Relaxed structures from a DFT study of these cases:
- Hf on Ga's site near the interface of amorphous HfO2 on amorphous InGa3Zn2O8
- Hf on Ga's site with added H near the interface of amorphous HfO2 on amorphous InGa3Zn2O8

They can include metastable forms and reference structures, such as a clean host or a free molecule. Learned potentials proposed many of the starting structures, and made any amorphous part.

A periodic cell (Ga29HHf41In10O160Zn20), relaxed in r2SCAN:
261
Lattice="11 0 0 0 11 0 0 0 25.96" pbc="T T T"
Ga 0.92 4.864 0.19
O 0.69 1.345 0.358
Ga 1.871 9.349 0.53
O 4.327 10.982 0.633
O 4.575 5.746 0.677
O 0.693 7.957 0.742
O 10.318 5.827 0.942
O 3.519 8.458 0.88
Zn 4.811 1.882 0.988
In 9.785 2.452 1.108
O 7.738 9.961 1.321
Zn 7.343 0.858 1.746
O 1.879 5.492 1.688
O 7.246 5.875 1.692
Zn 7.151 7.974 1.795
In 9.81 9.824 1.876
O 1.038 10.331 1.899
Zn 5.81 4.552 2.036
Ga 1.434 1.275 2.121
O 6.27 2.595 2.133
Ga 4.559 9.758 2.076
O 3.188 2.009 2.153
Ga 0.535 6.766 2.272
O 9.129 7.783 2.338
O 0.64 3.031 2.409
In 3.513 6.764 2.407
O 9.379 0.869 2.483
Ga 8.938 5.588 2.548
O 8.907 3.708 2.562
Zn 2.663 3.821 2.687
O 5.313 8.061 2.806
O 5.81 0.024 2.971
O 1.725 7.851 3.159
O 4.32 4.84 3.279
O 3.361 10.153 3.428
O 10.625 5.774 3.569
Zn 4.106 0.985 3.671
Zn 7.569 2.849 3.663
Ga 1.524 9.661 3.716
Ga 0.247 4.068 3.932
O 1.189 0.721 4.031
O 10.327 9.635 4.039
O 8.187 6.058 4.287
In 10.096 0.79 4.541
In 9.124 7.917 4.549
Ga 6.77 10.593 4.468
O 1.978 4.361 4.603
O 3.601 6.893 4.711
Ga 5.518 7.788 4.669
O 7.142 8.826 4.708
O 8.015 0.957 4.945
O 10.322 2.947 5.069
Ga 3.679 5.036 5.054
O 3.722 1.98 5.207
O 6.665 3.581 5.154
Ga 7.347 5.195 5.638
O 1.656 9.308 5.585
O 5.868 6.296 5.718
O 5.843 0.199 5.952
In 1.951 1.215 5.965
Ga 2.784 7.959 5.975
Zn 5.107 2.849 6.136
O 4.578 8.653 6.277
O 9.81 7.815 6.536
O 10.855 0.331 6.617
Zn 0.025 9.303 6.657
Ga 7.396 1.051 6.764
Ga 10.52 3.319 6.859
O 3.868 4.446 6.855
Ga 4.703 10.329 7.078
O 1.28 2.762 7.272
Zn 1.832 5.007 7.336
O 10.89 5.057 7.303
O 8.194 5.185 7.315
O 2.134 7.075 7.442
Zn 5.609 7.246 7.357
O 3.002 10.992 7.404
O 6.318 2.316 7.58
O 9.171 2.308 7.645
Ga 9.625 6.39 7.691
O 8.253 10.731 7.809
Ga 9.873 0.588 8.237
O 7.152 7.678 8.371
O 5.674 10.422 8.627
In 7.738 3.57 8.666
O 0.361 9.645 8.684
Ga 4.329 4.472 8.794
O 4.554 6.487 8.8
Ga 2.166 10.137 8.83
Zn 1.946 2.169 8.94
Ga 7.301 9.422 8.913
Zn 5.473 1.359 9.237
Ga 2.82 7.147 9.195
O 3.875 2.654 9.266
O 2.525 5.144 9.333
O 9.98 6.869 9.498
O 3.421 8.955 9.474
O 6.066 4.52 9.661
O 7.186 1.916 10.037
Ga 10.499 8.641 10.012
O 2.139 0.486 10.065
O 9.897 0.887 10.094
In 6.216 6.65 10.12
O 8.74 9.338 10.213
O 8.843 4.087 10.516
O 1.398 7.584 10.526
O 0.984 2.756 10.581
H 1.027 6.677 10.724
O 6.224 8.839 10.653
Ga 4.609 9.741 10.779
Ga 1.859 4.329 10.868
O 4.985 0.529 11.043
Ga 8.248 0.775 10.994
Zn 0.565 0.351 11.123
Hf 9.508 5.825 11.318
In 3.43 1.796 11.373
O 0.502 5.352 11.418
O 7.87 6.857 11.365
Zn 7.082 3.376 11.455
O 3.379 3.865 11.79
O 4.977 6.555 11.835
Ga 7.733 8.724 11.813
O 0.029 9.475 11.774
In 10.198 2.888 11.946
O 7.851 10.558 12.349
O 4.065 9.158 12.439
O 8.18 2.003 12.509
Ga 4.568 4.985 12.57
Ga 1.049 8.094 12.605
O 10.816 1.046 12.766
O 6.026 3.895 12.91
O 10.411 7.107 12.862
O 2.586 0.903 13.018
O 2.14 6.558 13.036
O 9.544 4.598 13.1
Zn 5.46 7.945 13.151
Zn 9.796 10.429 13.164
O 0.998 3.509 13.268
O 7.374 8.16 13.567
Hf 0.474 5.397 13.679
Zn 3.222 10.185 13.733
Hf 7.168 0.915 14.095
Hf 1.263 1.771 14.25
O 1.741 8.7 14.297
O 4.339 5.258 14.45
Zn 8.399 6.857 14.58
O 5.373 1.947 14.792
Hf 3.103 6.958 14.811
O 8.696 10.758 14.783
Hf 5.8 3.952 15
O 4.826 7.989 15.005
O 10.487 2.481 15.199
O 7.424 5.116 15.24
O 6.011 10.569 15.245
O 0.426 0.123 15.308
O 7.961 2.272 15.349
O 1.7 5.553 15.354
O 10.161 5.808 15.361
O 2.491 2.51 15.636
O 3.074 10.621 15.594
Hf 9.183 4.029 15.699
Hf 9.667 0.899 16.097
Hf 4.607 0.722 16.282
O 7.843 7.622 16.345
Hf 1.304 9.564 16.286
Hf 6.157 8.829 16.384
O 2.51 7.685 16.665
O 10.846 8.032 16.706
O 5.576 4.056 17.001
Hf 0.686 6.181 17
O 0.082 4.033 17.057
Hf 1.949 3.119 17.398
O 8.515 4.411 17.527
O 10.205 10.382 17.48
O 6.065 1.255 17.639
O 5.411 7.288 17.596
O 4.849 9.877 17.658
Hf 6.869 5.773 17.753
Hf 9.11 8.492 17.803
O 7.489 9.748 17.849
O 3.598 1.923 17.943
O 9.442 1.865 17.892
O 2.277 5.022 18.019
O 2.166 10.055 17.986
Hf 3.609 8.202 18.423
O 1.041 1.693 18.505
Hf 5.41 2.922 18.774
O 10.76 5.809 18.842
O 8.217 6.892 18.792
Hf 10.059 3.674 18.859
O 1.651 7.636 19.086
Hf 10.208 0.463 19.22
Hf 6.558 0.061 19.268
Hf 2.776 0.492 19.372
O 6.089 4.913 19.358
O 10.128 8.487 19.572
O 3.83 6.573 19.704
O 7.026 2.182 19.808
Hf 1.802 5.737 19.928
O 4.753 0.967 20
O 3.43 9.52 20.084
O 8.48 10.857 20.114
O 0.807 3.907 20.169
O 8.838 4.545 20.154
O 0.857 10.834 20.243
O 9.936 2.131 20.445
O 4.301 3.477 20.399
Hf 9.487 6.494 20.445
Hf 0.93 8.821 20.602
O 6.253 9.794 20.93
O 2.447 1.68 21.087
Hf 4.779 5.378 21.136
Hf 7.712 3.299 21.35
O 0.416 6.797 21.292
O 8.159 7.715 21.361
Hf 0.63 2.353 21.514
O 2.684 5.582 21.734
Hf 8.193 9.662 21.833
O 6.674 4.925 21.939
Hf 4.465 9.077 21.858
Hf 4.299 2.053 21.994
O 5.376 7.21 22.004
O 10.345 9.504 21.964
O 2.357 8.442 22.11
O 9.149 5.619 22.392
O 6.307 2.161 22.498
O 4.291 10.997 22.502
O 4.306 4.002 22.877
Hf 7.294 6.681 22.933
O 8.771 2.818 22.988
O 0.523 3.527 23.095
Hf 1.697 6.771 23.085
O 0.498 0.968 23.197
O 7.287 8.721 23.494
O 8.754 10.783 23.51
Hf 10.755 10.185 23.787
Hf 9.687 4.428 23.92
O 0.379 8.215 23.945
O 3.219 1.739 23.997
O 4.34 8.948 23.998
Hf 7.164 2.194 24.429
O 5.875 5.971 24.437
O 3.184 6.381 24.37
O 0.371 5.801 24.499
Hf 3.971 10.884 24.543
O 6.122 0.31 24.666
Hf 1.319 2.211 24.65
O 8.593 6.49 24.664
Hf 4.205 4.492 24.778
O 1.95 10.296 24.92
O 8.077 3.917 25.106
Hf 7.563 9.981 25.164
Hf 4.717 7.473 25.339
O 5.469 2.999 25.389
O 2.382 3.852 25.444
Hf 10.259 7.376 25.401
O 10.731 3.501 25.523
O 9.678 9.411 25.523
Zn 7.263 5.508 25.8
O 8.264 1.253 25.881
O 6.388 8.369 25.933

A periodic cell (Ga29HHf41In10O160Zn20), relaxed in r2SCAN:
261
Lattice="11 0 0 0 11 0 0 0 25.96" pbc="T T T"
Ga 0.86 4.839 0.17
O 0.626 1.339 0.389
Ga 1.785 9.382 0.537
O 4.491 5.738 0.74
O 4.234 10.997 0.659
O 0.445 8.132 0.842
O 10.263 5.832 0.915
O 3.4 8.46 0.892
Zn 4.763 1.882 1
In 9.748 2.451 1.086
O 7.689 9.98 1.287
Zn 7.281 0.866 1.673
O 1.81 5.522 1.656
O 7.159 5.857 1.686
Zn 7.054 7.975 1.731
In 9.793 9.832 1.759
O 1.077 10.399 1.941
Ga 1.409 1.306 2.136
O 6.226 2.627 2.117
Zn 5.69 4.575 2.054
Ga 4.46 9.781 2.08
O 3.162 2.026 2.204
Ga 0.489 6.792 2.24
O 8.993 7.78 2.261
O 9.331 0.871 2.439
O 0.598 3.052 2.375
O 8.887 3.726 2.538
Ga 8.875 5.607 2.502
In 3.438 6.756 2.452
Zn 2.623 3.845 2.701
O 5.197 8.08 2.794
O 5.734 0.077 2.944
O 1.691 7.868 3.129
O 4.232 4.883 3.371
O 10.571 5.813 3.519
O 3.343 10.134 3.518
Zn 7.54 2.863 3.601
Zn 4.007 0.992 3.742
Ga 1.477 9.666 3.733
Ga 0.16 4.098 3.878
O 10.302 9.67 3.897
O 1.181 0.763 4.087
O 8.156 6.047 4.26
In 9.014 7.986 4.37
Ga 6.729 10.673 4.413
In 10.081 0.806 4.463
O 1.894 4.256 4.575
Ga 5.398 7.91 4.638
O 7.048 8.905 4.627
O 3.416 6.878 4.827
O 8.01 0.988 4.893
O 10.265 2.94 4.993
O 6.606 3.514 5.113
Ga 3.468 5.045 5.172
O 3.655 1.958 5.313
Ga 7.167 5.181 5.498
O 5.832 6.428 5.595
O 1.528 9.26 5.593
O 5.843 0.28 5.915
In 1.835 1.341 6.05
Ga 2.702 7.993 6.072
Zn 5.028 2.917 6.196
O 9.579 8.087 6.315
O 4.514 8.708 6.252
O 10.785 0.387 6.569
Ga 7.404 1.182 6.697
Ga 10.405 3.535 6.73
Zn 10.929 9.379 6.684
O 10.396 5.349 6.785
O 4.069 4.535 6.864
Ga 4.682 10.41 7.002
O 7.779 5.273 7.272
Zn 5.717 7.287 7.27
O 0.98 2.751 7.36
Ga 8.982 6.722 7.382
O 2.967 10.974 7.353
O 9.06 2.45 7.526
O 6.277 2.336 7.594
O 2.075 7.262 7.666
O 8.255 10.892 7.784
Zn 0.68 5.972 8.085
Ga 9.872 0.802 8.172
O 7.373 7.773 8.153
O 5.656 10.371 8.544
O 0.408 9.761 8.638
In 7.654 3.638 8.682
Ga 4.271 4.649 8.832
O 4.717 6.691 8.754
O 10.043 7.159 8.85
Ga 7.366 9.525 8.807
Ga 2.173 10.307 8.875
Zn 1.763 2.733 9.051
Zn 5.474 1.482 9.196
O 3.792 2.856 9.174
H 0.248 4.907 9.259
Ga 3.023 7.252 9.29
O 6.028 4.629 9.664
O 3.241 9.038 9.738
O 1.963 0.761 9.92
O 2.756 5.515 9.868
O 9.971 1.076 10.014
Ga 10.561 8.813 9.979
O 7.192 2.039 10.101
In 6.445 6.676 10.101
O 8.842 9.56 10.134
O 8.857 4.271 10.39
Hf 9.939 5.975 10.532
O 6.384 8.858 10.453
O 0.622 7.444 10.727
Ga 4.774 9.803 10.711
O 4.807 0.615 10.761
O 1.344 3.079 10.894
Ga 8.353 0.909 10.985
O 8.33 7.006 11.038
Zn 0.55 0.462 11.139
In 3.325 1.958 11.224
Ga 2.038 4.784 11.52
Zn 7.371 3.485 11.581
Ga 7.885 8.887 11.678
O 5.269 6.625 11.829
O 3.655 3.908 11.92
O 0.121 5.093 11.865
O 0.12 9.628 11.85
In 10.412 3.058 12.18
O 7.62 10.737 12.232
O 4.459 9.234 12.403
O 8.494 2.082 12.472
Ga 4.919 5.021 12.51
Ga 1.006 7.981 12.529
O 2.886 0.862 12.939
O 0.091 1.214 12.87
O 2.133 6.314 12.857
O 6.394 4.088 13.053
Zn 5.711 7.99 13.202
O 7.605 8.229 13.344
O 10.531 7.272 13.435
Zn 10.384 10.407 13.467
O 1.316 3.59 13.562
Zn 3.443 10.13 13.653
O 9.725 4.153 13.903
Hf 0.307 5.419 13.982
Hf 7.426 0.801 14.102
O 2.046 8.572 14.077
Hf 1.687 1.79 14.22
O 4.387 5.288 14.349
Zn 8.922 7.45 14.531
O 5.759 2.006 14.743
Hf 3.196 6.916 14.712
O 8.927 10.657 14.729
O 4.923 7.964 14.973
Hf 5.725 3.997 15.085
O 0.515 10.724 15.059
O 6.141 10.596 15.268
O 8.506 2.117 15.358
O 1.73 5.652 15.434
O 3.146 2.461 15.546
O 3.247 10.614 15.52
O 7.317 5.051 15.661
O 10.106 5.912 15.694
O 0.528 2.043 15.891
Hf 9.114 4.077 15.869
Hf 9.958 0.814 16.126
Hf 4.63 0.946 16.139
O 7.974 7.876 16.144
Hf 1.558 9.428 16.187
Hf 6.18 8.844 16.427
O 2.74 7.689 16.614
O 0.008 8.081 16.737
O 5.407 3.952 17.078
O 10.981 4.063 17.074
Hf 0.696 6.177 17.124
Hf 1.874 2.966 17.204
O 10.119 10.354 17.516
O 5.985 1.206 17.62
O 5.501 7.181 17.575
O 8.445 4.244 17.789
Hf 6.849 5.6 17.84
Hf 9.142 8.463 17.753
O 3.518 1.827 17.918
O 9.55 1.81 17.899
O 4.929 9.73 17.876
O 7.494 9.665 17.91
O 2.13 10.091 17.921
O 2.198 4.808 18.055
Hf 3.703 8.069 18.445
O 1.078 1.8 18.656
O 8.248 6.825 18.699
Hf 5.29 2.819 18.827
Hf 10.086 3.622 18.932
O 10.761 5.741 18.931
O 1.673 7.496 18.999
Hf 6.426 10.929 19.216
Hf 10.086 0.398 19.27
Hf 2.696 0.477 19.345
O 6.111 4.731 19.474
O 10.144 8.418 19.554
O 3.858 6.437 19.683
O 6.936 2.079 19.805
Hf 1.8 5.609 19.95
O 4.657 0.92 20.004
O 3.285 9.408 20.094
O 8.367 10.794 20.114
O 0.785 10.774 20.212
O 8.901 4.515 20.326
O 4.181 3.43 20.443
O 0.746 3.898 20.363
O 9.874 2.06 20.469
Hf 9.47 6.494 20.475
Hf 0.973 8.758 20.517
O 6.138 9.722 20.9
O 2.394 1.561 21.16
Hf 4.752 5.311 21.2
Hf 7.603 3.261 21.282
O 0.414 6.779 21.285
O 8.051 7.674 21.328
Hf 0.588 2.251 21.516
O 2.675 5.593 21.769
Hf 8.092 9.622 21.799
Hf 4.384 9.037 21.872
O 10.258 9.449 21.93
Hf 4.226 2.001 22.014
O 6.648 4.905 22.014
O 5.287 7.17 22.024
O 2.284 8.438 22.145
O 6.235 2.136 22.509
O 9.139 5.753 22.545
O 4.266 10.954 22.53
O 8.711 2.781 22.912
O 4.25 3.963 22.911
Hf 7.22 6.693 22.972
O 0.513 3.446 23.114
Hf 1.629 6.767 23.086
O 0.419 0.926 23.225
O 7.104 8.749 23.445
O 8.655 10.752 23.47
Hf 10.654 10.146 23.73
Hf 9.701 4.318 23.814
O 3.182 1.707 24.017
O 0.339 8.208 23.978
O 4.23 8.91 24.017
Hf 7.102 2.227 24.407
O 3.079 6.343 24.423
O 0.293 5.784 24.497
O 5.769 5.966 24.475
Hf 3.922 10.852 24.557
O 6.065 0.33 24.714
Hf 1.281 2.147 24.666
Hf 4.135 4.477 24.794
O 8.379 6.772 24.785
O 1.896 10.325 24.938
O 8.038 3.988 24.988
Hf 7.478 9.951 25.118
O 5.428 3.015 25.416
Hf 10.169 7.354 25.383
Hf 4.598 7.454 25.366
O 10.674 3.484 25.503
O 2.325 3.804 25.477
O 9.594 9.445 25.481
Zn 7.214 5.508 25.787
O 8.223 1.331 25.867
O 6.228 8.43 25.953

A periodic cell (Ga29HHf41In10O160Zn20), relaxed in r2SCAN:
261
Lattice="11 0 0 0 11 0 0 0 25.96" pbc="T T T"
O 6.255 8.402 0.004
Ga 0.856 4.837 0.184
O 0.618 1.324 0.38
Ga 1.793 9.357 0.544
O 4.5 5.732 0.738
O 4.25 10.983 0.66
O 0.478 8.086 0.841
O 10.26 5.824 0.938
O 3.42 8.448 0.907
Zn 4.761 1.876 0.991
In 9.734 2.437 1.091
O 7.685 9.966 1.305
Zn 7.276 0.853 1.694
O 1.813 5.511 1.668
O 7.157 5.846 1.7
Zn 7.057 7.964 1.762
In 9.781 9.815 1.786
O 1.051 10.373 1.935
Ga 1.395 1.289 2.13
O 6.219 2.611 2.129
Zn 5.692 4.56 2.074
Ga 4.474 9.765 2.087
O 3.148 2.02 2.181
Ga 0.489 6.771 2.263
O 8.999 7.771 2.297
O 0.583 3.035 2.369
O 9.328 0.858 2.457
Ga 8.871 5.607 2.517
In 3.447 6.758 2.456
O 8.892 3.721 2.553
Zn 2.608 3.835 2.69
O 5.211 8.069 2.84
O 5.742 0.055 2.956
O 1.69 7.849 3.153
O 4.218 4.888 3.368
O 10.563 5.796 3.548
O 3.332 10.14 3.495
Zn 7.551 2.842 3.616
Zn 4.022 0.991 3.711
Ga 1.478 9.657 3.728
Ga 0.131 4.064 3.872
O 10.292 9.643 3.929
O 1.157 0.752 4.066
O 8.145 6.055 4.275
In 9.032 7.968 4.432
Ga 6.718 10.652 4.438
In 10.067 0.767 4.494
O 1.865 4.268 4.552
Ga 5.426 7.88 4.692
O 7.073 8.889 4.669
O 7.996 0.975 4.906
O 3.444 6.893 4.857
O 10.221 2.927 5.001
O 6.57 3.545 5.071
Ga 3.433 5.045 5.145
O 3.643 1.965 5.265
Ga 7.168 5.181 5.515
O 1.569 9.314 5.59
O 5.852 6.428 5.7
O 5.824 0.26 5.928
In 1.864 1.249 6.025
Zn 5.031 2.893 6.146
Ga 2.732 8.034 6.091
O 4.546 8.701 6.308
O 9.711 7.935 6.372
O 10.801 0.317 6.575
Ga 7.414 1.114 6.732
Ga 10.411 3.387 6.765
O 4.031 4.513 6.818
Zn 0.004 9.302 6.754
O 10.532 5.157 7.121
Ga 4.693 10.396 7.069
O 7.906 5.183 7.237
O 1.02 2.665 7.321
O 2.978 -0.001 7.382
Zn 5.634 7.258 7.388
Ga 9.08 6.619 7.466
O 6.279 2.327 7.551
O 9.057 2.336 7.561
O 2.006 7.442 7.676
O 8.291 10.778 7.733
Zn 0.939 5.859 8.116
Ga 9.89 0.652 8.209
O 7.376 7.69 8.166
O 5.751 10.45 8.549
In 7.634 3.606 8.659
Ga 4.144 4.643 8.739
O 0.348 9.794 8.739
O 4.465 6.659 8.824
Ga 7.39 9.457 8.805
Ga 2.154 10.336 8.907
Zn 1.728 2.672 9.034
O 10.176 6.902 8.983
Zn 5.447 1.498 9.149
O 3.734 2.848 9.135
Ga 2.789 7.394 9.43
O 5.946 4.628 9.535
O 2.313 5.428 9.55
O 3.442 9.187 9.551
O 1.953 0.804 9.954
O 9.919 1.045 10.04
O 7.163 2.024 10.067
O 8.82 9.509 10.134
In 6.14 6.659 10.156
Ga 10.672 8.781 10.213
O 8.829 4.169 10.437
O 6.331 8.838 10.43
Hf 9.588 6.025 10.639
O 1.383 7.819 10.628
Ga 4.798 9.887 10.698
O 4.836 0.702 10.776
O 1.093 3.153 10.789
Ga 8.3 0.883 10.986
O 7.93 6.851 11.126
Zn 0.519 0.552 11.164
In 3.326 2 11.197
Ga 1.868 4.799 11.429
H 10.04 7.779 11.36
Zn 7.194 3.401 11.542
Ga 7.841 8.864 11.647
O 3.56 4.03 11.67
O 0.042 5.334 11.78
O 5.005 6.694 11.903
O 0.266 9.719 11.916
In 10.263 3.133 12.085
O 7.569 10.716 12.224
O 4.525 9.371 12.42
O 8.38 2.081 12.476
Ga 1.213 8.054 12.521
Ga 4.736 5.055 12.555
O 2.839 0.954 12.93
O 0.003 1.317 12.876
O 2.155 6.323 12.872
O 6.257 4.127 12.964
Zn 5.711 8.052 13.208
O 7.63 8.238 13.338
O 1.338 3.725 13.378
Zn 10.452 10.421 13.5
O 10.713 7.449 13.554
Zn 3.477 10.241 13.661
O 9.727 4.235 13.827
Hf 0.318 5.523 13.942
Hf 7.425 0.786 14.092
Hf 1.603 1.945 14.132
O 2.176 8.626 14.099
O 4.337 5.224 14.404
Zn 8.992 7.545 14.53
O 5.752 2.019 14.705
Hf 3.227 6.919 14.744
O 8.966 10.675 14.713
O 4.972 7.927 14.99
Hf 5.792 4.01 15.055
O 0.586 10.816 15.091
O 8.492 2.139 15.332
O 6.162 10.608 15.288
O 1.726 5.651 15.427
O 3.059 2.44 15.526
O 7.37 5.061 15.612
O 3.344 10.581 15.558
O 10.127 5.937 15.671
O 0.405 2.225 15.766
Hf 9.175 4.082 15.839
Hf 9.966 0.857 16.108
Hf 4.629 0.998 16.128
O 7.998 7.915 16.135
Hf 1.603 9.454 16.171
Hf 6.196 8.858 16.448
O 2.748 7.675 16.629
O 0.035 8.113 16.729
O 5.437 3.927 17.035
O 10.992 4.115 17.105
Hf 0.719 6.209 17.121
Hf 1.85 2.995 17.175
O 10.127 10.383 17.499
O 5.973 1.198 17.623
O 5.513 7.174 17.567
O 8.462 4.26 17.742
Hf 9.165 8.487 17.748
Hf 6.87 5.609 17.821
O 9.54 1.833 17.886
O 3.519 1.87 17.907
O 7.516 9.681 17.922
O 2.173 10.088 17.914
O 4.969 9.7 17.951
O 2.218 4.817 18.052
Hf 3.713 8.072 18.459
O 1.065 1.771 18.57
O 8.262 6.839 18.68
Hf 5.293 2.831 18.815
Hf 10.074 3.642 18.926
O 10.771 5.764 18.935
O 1.677 7.505 19.004
Hf 6.422 10.927 19.227
Hf 10.083 0.41 19.255
Hf 2.692 0.494 19.329
O 6.1 4.75 19.439
O 10.152 8.438 19.555
O 3.86 6.448 19.694
O 6.934 2.087 19.802
Hf 1.797 5.613 19.948
O 4.646 0.928 20.002
O 3.269 9.414 20.11
O 8.374 10.804 20.127
O 0.785 10.786 20.192
O 0.747 3.891 20.341
O 8.875 4.528 20.296
O 4.196 3.438 20.441
O 9.873 2.073 20.462
Hf 9.474 6.505 20.463
Hf 0.983 8.77 20.525
O 6.145 9.74 20.934
O 2.377 1.592 21.14
Hf 4.752 5.315 21.198
Hf 7.612 3.256 21.285
O 0.416 6.787 21.287
O 8.057 7.684 21.324
Hf 0.57 2.268 21.533
O 2.671 5.589 21.768
Hf 8.106 9.629 21.811
Hf 4.38 9.041 21.877
O 10.273 9.463 21.94
Hf 4.218 2.004 22.007
O 6.648 4.901 21.998
O 5.296 7.175 22.028
O 2.285 8.438 22.163
O 6.232 2.135 22.505
O 9.143 5.736 22.51
O 4.24 10.959 22.529
O 8.711 2.792 22.924
O 4.247 3.963 22.912
Hf 7.232 6.685 22.961
O 0.491 3.462 23.125
Hf 1.627 6.763 23.089
O 0.428 0.927 23.23
O 7.157 8.726 23.474
O 8.666 10.757 23.489
Hf 10.663 10.145 23.747
Hf 9.675 4.346 23.845
O 3.169 1.709 24.023
O 0.328 8.198 23.981
O 4.256 8.914 24.022
Hf 7.099 2.207 24.406
O 3.087 6.346 24.421
O 0.298 5.781 24.511
O 5.778 5.958 24.47
Hf 3.915 10.854 24.56
O 6.062 0.316 24.703
Hf 1.27 2.163 24.67
Hf 4.134 4.473 24.795
O 8.42 6.669 24.764
O 1.901 10.296 24.944
O 8.026 3.955 25.02
Hf 7.483 9.951 25.137
O 5.422 3.002 25.411
Hf 10.173 7.347 25.396
Hf 4.616 7.447 25.362
O 10.666 3.484 25.517
O 2.322 3.809 25.482
O 9.594 9.423 25.502
Zn 7.199 5.488 25.801
O 8.211 1.301 25.877
